Relaxed structures from a DFT study of an adatom of Al on free-standing monolayer InSe

They can include metastable forms and reference structures, such as a clean host or a free molecule. Learned potentials proposed many of the starting structures, and made any amorphous part.

A slab (AlIn72Se72, charge -1), relaxed in r2SCAN+rVV10:
145
Lattice="24.0428 0 0 -12.0214 20.8217 0 0 0 21" pbc="T T F"
Se 20.053 2.349 6.743
Se 4.027 2.33 6.843
Se 12.032 2.317 6.841
Se 16.04 2.302 6.837
Se 7.988 16.21 6.829
Se 12.036 16.206 6.789
Se 5.974 19.62 6.771
Se -2.013 19.66 6.845
Se 1.981 19.652 6.836
Se 0.013 2.279 6.94
Se 8.028 2.322 6.853
Se -1.996 5.775 6.861
Se 2.007 5.782 6.863
Se 6.023 5.8 6.856
Se 10.031 5.798 6.852
Se 14.034 5.789 6.856
Se 18.032 5.777 6.864
Se -4.017 9.247 6.863
Se -0.01 9.239 6.871
Se 4.003 9.258 6.856
Se 8.02 9.272 6.853
Se 12.025 9.269 6.864
Se 16.02 9.254 6.876
Se -6.026 12.722 6.866
Se -2.024 12.713 6.865
Se 1.98 12.71 6.856
Se 5.999 12.728 6.856
Se 10.01 12.748 6.857
Se 14.013 12.736 6.874
Se -8.023 16.207 6.864
Se -4.031 16.194 6.87
Se -0.029 16.181 6.851
Se 3.983 16.18 6.855
Se 9.963 19.649 6.855
Se -6.017 19.669 6.857
Se -10.05 19.694 6.955
In 4.016 0.028 8.139
In 8.015 0.003 8.123
In 12.02 -0.002 8.114
In 18.08 3.429 8.104
In 22 3.446 8.128
In 2.028 3.468 8.144
In 6.026 3.483 8.125
In 10.039 3.48 8.12
In 14.05 3.462 8.115
In -0.005 6.922 8.146
In 4.011 6.947 8.13
In 16.04 6.933 8.144
In 20.038 6.925 8.133
In 8.031 6.961 8.126
In 12.037 6.953 8.131
In -2.017 10.399 8.141
In 1.994 10.403 8.137
In 6.011 10.423 8.129
In 10.021 10.444 8.13
In 14.023 10.43 8.149
In 18.026 10.408 8.143
In -4.025 13.877 8.141
In -0.017 13.872 8.133
In 3.989 13.876 8.128
In 8.002 13.928 8.12
In 12.006 13.943 8.128
In 16.015 13.894 8.14
In 1.986 17.342 8.118
In 13.987 17.33 8.141
In -6.033 17.359 8.145
In -2.019 17.35 8.13
In 6.004 17.359 8.127
In 4.029 20.787 8.087
In 19.948 0.048 8.151
In 10.025 17.317 8.21
In 11.894 20.762 8.18
In 8.049 0.007 10.907
In 4.12 0.07 10.913
In 18.141 3.321 10.893
In 22.005 3.382 10.92
In 2.1 3.518 10.92
In 6.061 3.504 10.911
In 10.057 3.485 10.903
In 14.066 3.46 10.898
In -0.009 6.9 10.931
In 16.06 6.907 10.928
In 20.041 6.9 10.918
In 4.028 6.968 10.914
In 8.044 6.973 10.909
In 12.048 6.957 10.916
In -2.022 10.389 10.925
In 1.986 10.392 10.921
In 6.015 10.434 10.912
In 14.016 10.449 10.933
In 18.024 10.402 10.927
In 10.027 10.457 10.914
In -4.033 13.874 10.925
In -0.024 13.867 10.918
In 3.979 13.86 10.911
In 8.007 13.943 10.905
In 16.002 13.902 10.926
In 11.955 14.034 10.917
In -2.029 17.349 10.914
In 1.967 17.341 10.902
In 5.948 17.325 10.928
In 13.934 17.344 10.93
In -6.049 17.364 10.93
In 8.197 20.35 10.936
In 0.011 20.819 10.897
In 4.034 20.786 10.874
In 9.721 17.816 11.006
In 11.952 20.785 10.984
Se 20.099 2.049 12.12
Se 11.84 16.359 12.143
Se -9.903 19.722 12.147
Se 8.056 2.327 12.178
Se 12.049 2.314 12.173
Se 16.057 2.281 12.153
Se 0.099 2.368 12.171
Se 4.083 2.359 12.225
Se -2.01 5.721 12.19
Se 18.06 5.687 12.159
Se 2.038 5.817 12.208
Se 6.042 5.816 12.184
Se 10.039 5.797 12.183
Se 14.037 5.771 12.188
Se -4.021 9.223 12.196
Se -0.017 9.226 12.193
Se 16.02 9.243 12.191
Se 4.014 9.272 12.193
Se 8.026 9.28 12.185
Se 12.018 9.27 12.194
Se -6.038 12.722 12.199
Se -2.029 12.709 12.195
Se 1.972 12.702 12.193
Se 6.003 12.738 12.179
Se 10.005 12.765 12.18
Se 13.968 12.786 12.173
Se -8.06 16.216 12.2
Se -4.037 16.194 12.19
Se -0.037 16.182 12.188
Se 3.934 16.159 12.19
Se 7.944 16.202 12.227
Se 5.946 19.618 12.215
Se -5.957 19.679 12.209
Se -1.988 19.665 12.186
Se 1.997 19.657 12.163
Se 10.605 19.915 13.025
Al 0.528 0.166 14.257

A slab (AlIn72Se72, charge -1), relaxed in HSE06:
145
Lattice="24.2335 0 0 -12.1167 20.9868 0 0 0 21" pbc="T T F"
Se 20.107 2.276 6.762
Se -2.025 5.943 6.787
Se 16.132 2.33 6.932
Se 14.105 5.824 6.931
Se 18.157 5.833 6.895
Se 16.13 9.334 6.91
Se -4.06 9.387 6.888
Se 14.115 12.826 6.947
Se -6.072 12.857 6.913
Se -2.016 12.856 6.932
Se -8.088 16.345 6.949
Se -6.05 19.817 6.941
Se 2.025 19.819 6.949
Se -0.086 2.347 7.017
Se 8.051 2.326 6.984
Se 12.1 2.332 6.96
Se 1.97 5.773 7.042
Se 6.018 5.8 7.014
Se 10.059 5.816 6.983
Se -0.001 9.347 6.951
Se 4.019 9.289 7.003
Se 8.049 9.302 6.987
Se 12.085 9.316 6.953
Se 2.029 12.829 6.964
Se 6.053 12.806 6.986
Se 10.08 12.81 6.975
Se -4.039 16.34 6.951
Se 0.013 16.332 6.954
Se 4.056 16.322 6.972
Se 8.092 16.321 6.989
Se 12.102 16.317 6.973
Se -2.018 19.827 6.966
Se 6.072 19.807 6.958
Se 3.982 2.349 7.079
Se 10.168 19.849 7.096
Se -10.178 19.867 7.107
In 18.208 3.478 8.133
In 22.01 3.606 8.122
In -4.03 7.023 8.103
In 12.127 0 8.209
In 16.17 0.004 8.193
In 20.194 0.056 8.19
In 10.077 3.479 8.229
In 14.132 3.496 8.198
In -0.059 6.995 8.211
In 8.034 6.97 8.249
In 12.096 6.981 8.206
In 16.146 6.991 8.156
In -2.033 10.51 8.171
In 2.004 10.493 8.225
In 6.031 10.469 8.244
In 10.072 10.474 8.224
In 14.118 10.484 8.185
In 18.153 10.514 8.153
In -4.047 13.999 8.183
In 0.005 13.997 8.204
In 4.039 13.992 8.228
In 8.069 13.985 8.235
In 12.102 13.985 8.219
In 16.143 14.002 8.182
In -6.063 17.5 8.21
In -2.012 17.492 8.206
In 2.033 17.495 8.212
In 6.071 17.496 8.233
In 14.12 17.485 8.225
In -8.062 20.972 8.227
In -4.048 20.981 8.226
In 6.037 3.474 8.293
In 3.977 6.946 8.266
In 10.105 17.49 8.263
In -0.027 0.149 8.436
In 1.913 3.452 8.418
In 18.323 3.494 10.938
In -1.785 3.68 10.905
In -4.062 7.051 10.902
In 18.155 10.508 10.949
In 12.155 0.001 11.008
In 16.204 0.018 10.991
In 20.27 0.074 10.994
In 10.116 3.476 11.028
In 14.19 3.495 10.995
In 8.03 6.96 11.049
In 12.104 6.975 11.004
In 16.151 6.984 10.952
In -0.082 7.069 11.027
In -2.047 10.53 10.971
In 2.009 10.502 11.022
In 6.021 10.455 11.043
In 10.071 10.464 11.022
In 14.123 10.47 10.983
In -4.042 13.996 10.982
In 0.011 14 11.003
In 4.047 14.003 11.026
In 8.066 13.976 11.034
In 12.105 13.962 11.019
In 16.167 13.957 10.979
In 14.18 17.353 11.012
In -6.042 17.483 11.014
In -1.995 17.487 11.004
In 2.048 17.503 11.011
In 6.093 17.516 11.031
In -8.005 20.95 11.002
In -4.015 20.97 11.031
In 6.075 3.444 11.095
In 1.103 3.536 11.131
In 3.944 6.897 11.063
In 10.118 17.469 11.056
In 0.093 0.042 11.286
Se 3.932 2.329 12.111
Se 16.248 2.36 12.208
Se 20.394 2.42 12.184
Se 14.144 5.83 12.24
Se 18.184 5.839 12.169
Se 16.153 9.316 12.214
Se -4.076 9.372 12.204
Se -6.053 12.816 12.237
Se 14.143 12.798 12.242
Se -2.025 12.853 12.243
Se -4.015 16.316 12.25
Se 6.116 19.867 12.245
Se 8.132 2.297 12.316
Se 12.168 2.332 12.259
Se 1.872 5.837 12.309
Se 6.019 5.798 12.318
Se 10.089 5.814 12.272
Se -2.129 5.973 12.262
Se 3.997 9.284 12.276
Se 8.057 9.304 12.288
Se 12.11 9.31 12.255
Se -0.041 9.41 12.266
Se 2.024 12.843 12.272
Se 6.046 12.804 12.282
Se 10.088 12.796 12.276
Se -8.022 16.249 12.276
Se 0.026 16.331 12.259
Se 4.063 16.342 12.272
Se 8.081 16.303 12.294
Se 12.133 16.273 12.302
Se -9.962 19.656 12.281
Se -6.007 19.787 12.304
Se -1.976 19.812 12.262
Se 2.066 19.836 12.257
Se 10.085 19.791 12.306
Se 0.58 1.836 13.136
Al 2.779 0.994 14.238

A slab (AlIn72Se72, charge -1), relaxed in HSE06:
145
Lattice="24.2335 0 0 -12.1167 20.9868 0 0 0 21" pbc="T T F"
Se 20.204 2.459 6.757
Se 5.96 19.788 6.784
Se 8.07 2.369 6.946
Se 12.102 2.371 6.909
Se 16.148 2.366 6.893
Se 14.13 5.88 6.932
Se 18.17 5.872 6.931
Se -8.066 16.336 6.943
Se -0.02 16.323 6.931
Se -6.078 19.837 6.948
Se -2.049 19.836 6.911
Se 1.961 19.828 6.886
Se 4.041 2.366 6.974
Se -1.995 5.844 6.959
Se 2.033 5.836 6.991
Se 6.068 5.872 6.976
Se 10.096 5.883 6.954
Se -4.03 9.342 6.95
Se 0.015 9.332 6.974
Se 4.059 9.361 6.989
Se 8.091 9.385 6.99
Se 12.113 9.388 6.986
Se 16.152 9.362 6.962
Se -6.058 12.84 6.967
Se -2.015 12.828 6.954
Se 2.028 12.834 6.966
Se 6.088 12.881 7.008
Se 10.107 12.895 7.019
Se 14.134 12.87 6.986
Se -4.049 16.333 6.951
Se 4.026 16.332 6.951
Se 8.108 16.414 7.047
Se 10.045 19.905 7.023
Se 0.015 2.273 7.099
Se 12.079 16.382 7.084
Se -10.173 19.885 7.109
In 16.141 -0.001 8.1
In 19.999 0.147 8.121
In 18.213 3.499 8.131
In 4.039 0.035 8.226
In 8.067 0.025 8.18
In 12.092 0.028 8.151
In 6.06 3.532 8.219
In 10.101 3.538 8.185
In 14.14 3.528 8.155
In 22.168 3.488 8.19
In -4.031 7 8.194
In 0.005 6.999 8.234
In 4.044 7.024 8.236
In 8.086 7.047 8.225
In 12.123 7.04 8.208
In 16.16 7.019 8.199
In -6.048 10.503 8.211
In -2.013 10.497 8.213
In 2.024 10.511 8.23
In 6.071 10.549 8.248
In 14.148 10.539 8.232
In -8.072 14.02 8.228
In -4.031 14.002 8.206
In 0.002 14.003 8.204
In 4.037 14.025 8.227
In -10.071 17.501 8.23
In -6.065 17.507 8.21
In -2.025 17.51 8.182
In 2.003 17.511 8.171
In 6.033 17.562 8.212
In 2.027 3.508 8.265
In 10.102 10.564 8.253
In 12.133 14.04 8.296
In 8.095 14.09 8.271
In 10.089 17.622 8.425
In 11.979 20.953 8.44
In 12.097 0.03 10.947
In 16.099 0.012 10.9
In 18.258 3.39 10.936
In 8.036 20.713 10.902
In 4.183 0.048 11.013
In 8.118 0.027 10.977
In 22.192 3.411 10.994
In 6.082 3.541 11.019
In 10.115 3.54 10.983
In 14.148 3.527 10.951
In -0.001 6.969 11.032
In 4.05 7.031 11.036
In 12.132 7.036 11.007
In 16.19 6.969 10.996
In 20.208 6.962 10.992
In 8.095 7.052 11.024
In -6.035 10.478 11.01
In -2.012 10.48 11.012
In 2.018 10.499 11.028
In 14.17 10.506 11.032
In 6.077 10.564 11.046
In -8.045 13.998 11.033
In -4.019 13.989 11.004
In 0.003 13.996 11.004
In 4.031 14.015 11.025
In -10.021 17.465 11.005
In -6.039 17.497 11.014
In -2.02 17.508 10.98
In 1.978 17.514 10.97
In 5.956 17.546 11.028
In 2.05 3.506 11.057
In 10.109 10.573 11.053
In 12.18 14.019 11.098
In 8.122 14.143 11.068
In 9.606 18.291 11.134
In 12.131 20.899 11.29
Se 12.079 16.431 12.116
Se 20.221 2.133 12.185
Se 16.157 2.339 12.167
Se 8.11 2.358 12.241
Se 12.13 2.359 12.212
Se -2.026 5.773 12.245
Se 14.144 5.841 12.241
Se 18.202 5.753 12.208
Se -4.016 16.325 12.25
Se -0.023 16.333 12.242
Se -2.004 19.84 12.235
Se 1.965 19.85 12.202
Se 0.023 2.372 12.307
Se 4.095 2.361 12.302
Se 2.043 5.853 12.295
Se 6.083 5.871 12.277
Se 10.114 5.863 12.256
Se -4.024 9.298 12.258
Se 0.001 9.314 12.273
Se 16.187 9.302 12.261
Se 4.056 9.367 12.284
Se 8.093 9.376 12.292
Se 12.131 9.361 12.275
Se -6.023 12.811 12.264
Se -2.008 12.817 12.259
Se 2.011 12.831 12.273
Se 14.201 12.814 12.32
Se 6.081 12.903 12.28
Se 10.113 12.896 12.322
Se -8.016 16.314 12.306
Se 3.951 16.338 12.268
Se 8.002 16.47 12.308
Se -9.879 19.804 12.286
Se -5.961 19.829 12.276
Se 5.881 19.866 12.263
Se 10.828 19.575 13.143
Al 12.657 18.092 14.243

A slab (AlIn72Se72, charge -2, net moment 1 μB), relaxed in r2SCAN+rVV10:
145
Lattice="24.0428 0 0 -12.0214 20.8217 0 0 0 21" pbc="T T F"
Se 20.05 2.42 6.756
Se 5.925 19.618 6.789
Se 12.012 2.337 6.924
Se 16.028 2.33 6.905
Se 14.022 5.817 6.941
Se 18.027 5.812 6.94
Se -8.001 16.201 6.948
Se -0.018 16.186 6.946
Se -2.032 19.67 6.928
Se 1.949 19.66 6.899
Se 4.01 2.335 6.986
Se 8.009 2.336 6.964
Se -1.977 5.787 6.965
Se 2.016 5.776 7
Se 6.021 5.811 6.989
Se 10.019 5.82 6.966
Se 0.015 9.246 6.983
Se -3.999 9.259 6.957
Se 4.027 9.273 6.995
Se 8.028 9.294 6.995
Se 12.02 9.298 6.993
Se 16.024 9.275 6.974
Se -6.012 12.73 6.977
Se -2 12.718 6.967
Se 2.011 12.722 6.974
Se 6.037 12.763 7.009
Se 10.025 12.775 7.011
Se 14.023 12.755 6.989
Se -4.021 16.198 6.971
Se 4 16.193 6.963
Se 11.988 16.24 7.049
Se 8.045 16.267 7.031
Se -6.036 19.672 6.968
Se 9.954 19.728 7.031
Se 0.016 2.24 7.113
Se -10.109 19.726 7.131
In 4.001 20.802 8.131
In 8.003 0.011 8.221
In 12.001 0.015 8.189
In 19.837 0.137 8.151
In 10.025 3.495 8.223
In 14.035 3.484 8.189
In 18.079 3.456 8.159
In 21.991 3.45 8.217
In -3.998 6.935 8.221
In 16.034 6.949 8.232
In 12.031 6.969 8.241
In -6.001 10.41 8.242
In -1.998 10.404 8.244
In -4.001 13.881 8.243
In 0.003 13.882 8.238
In -10 17.347 8.246
In -2.008 17.363 8.222
In 1.99 17.362 8.205
In 5.998 17.408 8.237
In 4.001 0.026 8.264
In 2.013 3.469 8.299
In 6.014 3.492 8.258
In 0.006 6.932 8.266
In 4.013 6.956 8.268
In 8.025 6.976 8.259
In 2.009 10.416 8.261
In 6.024 10.449 8.274
In 14.035 10.444 8.263
In 10.023 10.465 8.278
In -8.01 13.902 8.256
In 4.006 13.899 8.255
In 12.032 13.923 8.298
In 8.031 13.963 8.285
In -6.022 17.36 8.252
In 10.015 17.447 8.432
In 11.862 20.775 8.477
In 8.029 20.516 10.909
In 3.981 20.814 10.919
In 4.149 0.047 11.039
In 8.054 0.015 11.008
In 12.014 0.017 10.974
In 18.133 3.336 10.953
In 22.02 3.38 11.011
In 6.036 3.5 11.048
In 10.041 3.498 11.011
In 14.046 3.483 10.975
In 16.065 6.9 11.019
In 20.05 6.9 11.009
In 8.034 6.982 11.046
In 12.041 6.967 11.029
In -5.991 10.389 11.03
In -1.998 10.388 11.034
In 2.003 10.405 11.049
In -3.993 13.87 11.03
In 0.004 13.875 11.027
In 4.003 13.89 11.041
In -9.96 17.321 11.011
In -6.008 17.349 11.046
In -2.007 17.359 11.01
In 1.97 17.363 10.993
In 5.929 17.383 11.042
In 2.04 3.469 11.079
In 0 6.903 11.053
In 4.021 6.965 11.057
In 14.052 10.421 11.052
In 6.033 10.468 11.062
In 10.03 10.475 11.067
In -7.992 13.884 11.05
In 12.059 13.915 11.09
In 8.062 14.017 11.071
In 9.591 18.084 11.152
In 11.997 20.738 11.318
Se 11.924 16.329 12.133
Se 20.083 2.083 12.223
Se 16.046 2.301 12.207
Se 18.066 5.683 12.244
Se 1.972 19.684 12.244
Se 8.05 2.328 12.293
Se 12.045 2.326 12.262
Se -2.012 5.718 12.287
Se 2.028 5.798 12.339
Se 6.037 5.813 12.323
Se 10.038 5.804 12.303
Se 14.038 5.779 12.287
Se -3.996 9.215 12.3
Se 0 9.229 12.315
Se 16.054 9.219 12.301
Se 4.027 9.285 12.325
Se 8.031 9.291 12.333
Se 12.035 9.276 12.317
Se -5.988 12.704 12.307
Se -1.994 12.707 12.304
Se 1.999 12.72 12.316
Se 14.064 12.725 12.348
Se 6.041 12.792 12.313
Se -3.994 16.188 12.298
Se -0.018 16.195 12.288
Se 3.933 16.196 12.305
Se 7.961 16.317 12.349
Se -9.823 19.641 12.314
Se -5.922 19.664 12.327
Se -1.982 19.675 12.284
Se 5.881 19.691 12.293
Se 4.061 2.333 12.358
Se 0.024 2.355 12.352
Se 10.031 12.784 12.354
Se -7.983 16.181 12.352
Se 10.689 19.462 13.214
Al 12.542 18.004 14.244

A slab (AlIn72Se72, charge -2, net moment 1 μB), relaxed in r2SCAN+rVV10:
145
Lattice="24.0428 0 0 -12.0214 20.8217 0 0 0 21" pbc="T T F"
Se 5.961 19.624 6.744
Se 20.062 2.378 6.789
Se 12.016 16.212 6.849
Se 3.986 2.321 6.932
Se 8.002 2.325 6.911
Se 12.019 2.326 6.879
Se 16.043 2.32 6.87
Se -1.992 5.776 6.926
Se 1.993 5.755 6.948
Se 6.004 5.786 6.914
Se 10.012 5.795 6.892
Se 14.025 5.797 6.873
Se 18.035 5.805 6.878
Se 4.005 9.249 6.913
Se -3.997 9.267 6.887
Se 0.009 9.25 6.914
Se 8.012 9.262 6.897
Se 12.018 9.271 6.884
Se 16.033 9.268 6.874
Se -5.999 12.737 6.879
Se -1.991 12.731 6.894
Se 2.012 12.727 6.904
Se 6.019 12.734 6.914
Se 10.005 12.745 6.889
Se 14.041 12.734 6.851
Se -7.988 16.206 6.851
Se -4 16.209 6.89
Se 0.002 16.201 6.883
Se 4.015 16.198 6.901
Se 8.032 16.231 6.91
Se -6.014 19.679 6.888
Se -2.003 19.68 6.894
Se 1.998 19.677 6.88
Se -0.027 2.234 7.028
Se 10.001 19.637 6.981
Se -10.064 19.715 6.975
In 14.047 3.471 8.14
In 18.087 3.455 8.131
In 14.031 10.44 8.144
In -8.017 13.906 8.14
In 12.033 13.93 8.124
In 14.01 17.348 8.109
In 4.069 20.799 8.123
In 8.004 0 8.172
In 12.035 0.011 8.161
In 19.932 0.036 8.153
In 1.959 3.426 8.237
In 22.006 3.437 8.223
In 5.988 3.469 8.193
In 10.022 3.477 8.164
In -4.002 6.942 8.164
In -0.009 6.933 8.204
In 3.994 6.934 8.194
In 8.01 6.952 8.174
In 12.027 6.955 8.153
In 16.037 6.951 8.15
In -6.007 10.422 8.151
In -1.998 10.416 8.172
In 2.007 10.418 8.184
In 6.011 10.425 8.179
In 10.017 10.444 8.161
In -4.001 13.893 8.157
In 0.011 13.895 8.168
In 4.018 13.901 8.181
In 8.023 13.95 8.18
In -6.019 17.366 8.16
In -1.995 17.363 8.162
In 2.016 17.364 8.155
In 6.041 17.4 8.162
In -8.03 20.814 8.2
In 10.035 17.351 8.387
In 11.918 20.739 8.447
In 12.073 0.011 10.943
In 18.099 3.438 10.92
In 10.03 3.477 10.948
In 14.053 3.47 10.922
In -4.016 6.962 10.949
In 12.032 6.954 10.937
In 16.04 6.95 10.932
In -6.015 10.436 10.935
In 10.021 10.447 10.944
In 14.028 10.445 10.928
In -8.025 13.923 10.928
In -4.003 13.897 10.941
In 12.021 13.935 10.909
In -6.029 17.364 10.948
In -1.994 17.366 10.946
In 2.019 17.375 10.938
In 13.989 17.373 10.883
In 8.417 20.686 10.906
In 4.152 20.809 10.913
In 8.031 0 10.956
In 1.962 3.423 11.019
In 5.994 3.469 10.977
In 21.993 3.477 11.021
In -0.007 6.941 10.988
In 3.996 6.942 10.978
In 8.015 6.954 10.957
In -2 10.423 10.957
In 2.01 10.429 10.969
In 6.014 10.434 10.962
In 0.014 13.903 10.954
In 4.031 13.914 10.964
In 8.046 13.964 10.964
In 6.055 17.412 10.964
In -7.99 20.814 10.983
In 23.419 0.011 11.275
In 9.797 17.845 11.258
Se -10.073 19.705 12.111
Se 8.028 2.322 12.226
Se 12.042 2.33 12.213
Se 16.051 2.316 12.173
Se 20.014 2.28 12.24
Se 6.019 5.795 12.241
Se 10.029 5.796 12.218
Se 14.032 5.789 12.202
Se 18.026 5.788 12.198
Se -4.018 9.287 12.221
Se 0.003 9.278 12.241
Se 4.012 9.267 12.24
Se 8.025 9.268 12.226
Se 12.03 9.27 12.204
Se 16.026 9.272 12.203
Se -1.998 12.745 12.221
Se 2.013 12.747 12.233
Se 6.029 12.74 12.224
Se 10.04 12.747 12.214
Se 14.027 12.747 12.198
Se -6.017 12.752 12.203
Se -8.038 16.223 12.209
Se -4.005 16.209 12.212
Se 0.008 16.217 12.222
Se 4.009 16.231 12.214
Se 11.978 16.241 12.155
Se -1.965 19.68 12.218
Se 2.071 19.695 12.188
Se 6.155 19.723 12.194
Se 4.018 2.309 12.273
Se -2.03 5.839 12.255
Se 2.005 5.788 12.255
Se 7.945 16.187 12.33
Se -5.968 19.661 12.251
Se -0.042 2.407 12.359
Se 10.76 19.304 13.428
Al 12.828 18.186 14.256

A slab (AlIn72Se72, net moment 1 μB), relaxed in r2SCAN+rVV10:
145
Lattice="24.0428 0 0 -12.0214 20.8217 0 0 0 21" pbc="T T F"
Se 2.046 6.024 7.731
Se 7.835 16.044 7.741
Se -7.981 16.162 7.841
Se -5.968 19.651 7.84
Se 8.046 2.312 7.896
Se 12.043 2.312 7.899
Se 16.052 2.303 7.894
Se 20.082 2.285 7.882
Se 0.101 2.419 7.9
Se 4.05 2.36 7.895
Se -1.993 5.802 7.886
Se 6.026 5.814 7.899
Se 10.033 5.78 7.905
Se 14.041 5.774 7.9
Se 18.054 5.769 7.894
Se 12.032 9.242 7.905
Se 16.041 9.236 7.899
Se -4.007 9.259 7.892
Se -0.016 9.307 7.884
Se 4.023 9.307 7.89
Se 8.019 9.252 7.899
Se -6.009 12.714 7.903
Se -2.018 12.743 7.892
Se 1.982 12.739 7.886
Se 5.976 12.689 7.89
Se 10 12.694 7.898
Se 14.043 12.697 7.896
Se 12.002 16.13 7.896
Se -4.017 16.201 7.908
Se -0.022 16.2 7.892
Se 3.956 16.184 7.885
Se 9.988 19.532 7.901
Se 6.006 19.648 7.892
Se -1.994 19.67 7.904
Se 2.002 19.664 7.894
Se -10.089 19.701 8.081
In 2.099 3.782 9.037
In 9.805 17.122 9.044
In -1.951 3.468 9.137
In 0.01 6.987 9.134
In 5.976 17.321 9.138
In 8.051 20.777 9.141
In 4.104 0.008 9.165
In 12.032 0.002 9.179
In 18.075 3.445 9.153
In 6.058 3.497 9.163
In 10.044 3.467 9.179
In 14.051 3.461 9.174
In -3.994 6.945 9.166
In 8.036 6.946 9.18
In 12.04 6.93 9.181
In 16.05 6.922 9.174
In 4.034 7.009 9.166
In -6.007 10.402 9.178
In -2.021 10.437 9.172
In 2.001 10.433 9.165
In 6.024 10.406 9.194
In 10.024 10.389 9.181
In 14.041 10.389 9.179
In 7.972 13.824 9.168
In 12.022 13.824 9.164
In -8.008 13.875 9.174
In -4.016 13.887 9.179
In -0.015 13.891 9.172
In 3.988 13.875 9.166
In 14.065 17.258 9.165
In -6.026 17.36 9.168
In -2.013 17.357 9.18
In 1.975 17.354 9.173
In -4.001 20.819 9.173
In 4.012 20.81 9.167
In 1.163 1.015 9.928
In 11.731 19.329 9.929
In 4.026 0.031 11.946
In 20.058 0.018 11.925
In 22.029 3.446 11.92
In 2.037 3.497 11.867
In 6.043 3.488 11.944
In 18.044 3.463 11.94
In -3.992 6.933 11.949
In 0.025 6.936 11.926
In 2.003 10.418 11.95
In 12.021 13.843 11.945
In 6.025 17.331 11.929
In 10.011 17.314 11.873
In 14.007 17.32 11.946
In 12.031 0 11.963
In 10.033 3.465 11.964
In 14.041 3.462 11.959
In 3.991 6.938 11.957
In 8.026 6.945 11.964
In 12.034 6.933 11.966
In 16.044 6.931 11.959
In -6.006 10.403 11.963
In -2.009 10.417 11.955
In 6.019 10.407 11.974
In 10.02 10.398 11.965
In 14.037 10.4 11.964
In -8.014 13.898 11.965
In -4.012 13.884 11.962
In -0.007 13.886 11.958
In 4.001 13.879 11.951
In 8.01 13.893 11.958
In -6.037 17.366 11.964
In -2.009 17.355 11.962
In 1.996 17.353 11.956
In -4.023 20.813 11.965
In 4.022 20.813 11.951
Al -11.997 20.801 12.305
Se 0.012 2.259 13.187
Se 8.023 2.312 13.233
Se 12.037 2.312 13.241
Se 16.049 2.305 13.227
Se 20.043 2.309 13.229
Se 4.01 2.352 13.193
Se -1.973 5.762 13.197
Se 1.996 5.786 13.244
Se 6.01 5.796 13.224
Se 10.026 5.779 13.239
Se 14.041 5.775 13.236
Se 18.051 5.771 13.226
Se -3.999 9.243 13.234
Se -0.002 9.248 13.209
Se 12.029 9.248 13.239
Se 16.038 9.241 13.24
Se 4.001 9.255 13.229
Se -6.015 12.721 13.232
Se -2.008 12.728 13.237
Se 1.998 12.728 13.231
Se 6.006 12.73 13.231
Se 10.008 12.717 13.227
Se 14.031 12.717 13.233
Se -4.022 16.203 13.224
Se -0.005 16.197 13.238
Se 4.01 16.199 13.213
Se 8.008 16.199 13.244
Se 11.99 16.173 13.193
Se -10.048 19.683 13.205
Se -2.003 19.67 13.232
Se 2.017 19.664 13.235
Se 6.046 19.651 13.198
Se 10.068 19.678 13.204
Se 8.02 9.251 13.252
Se -8.014 16.197 13.267
Se -6.013 19.663 13.269
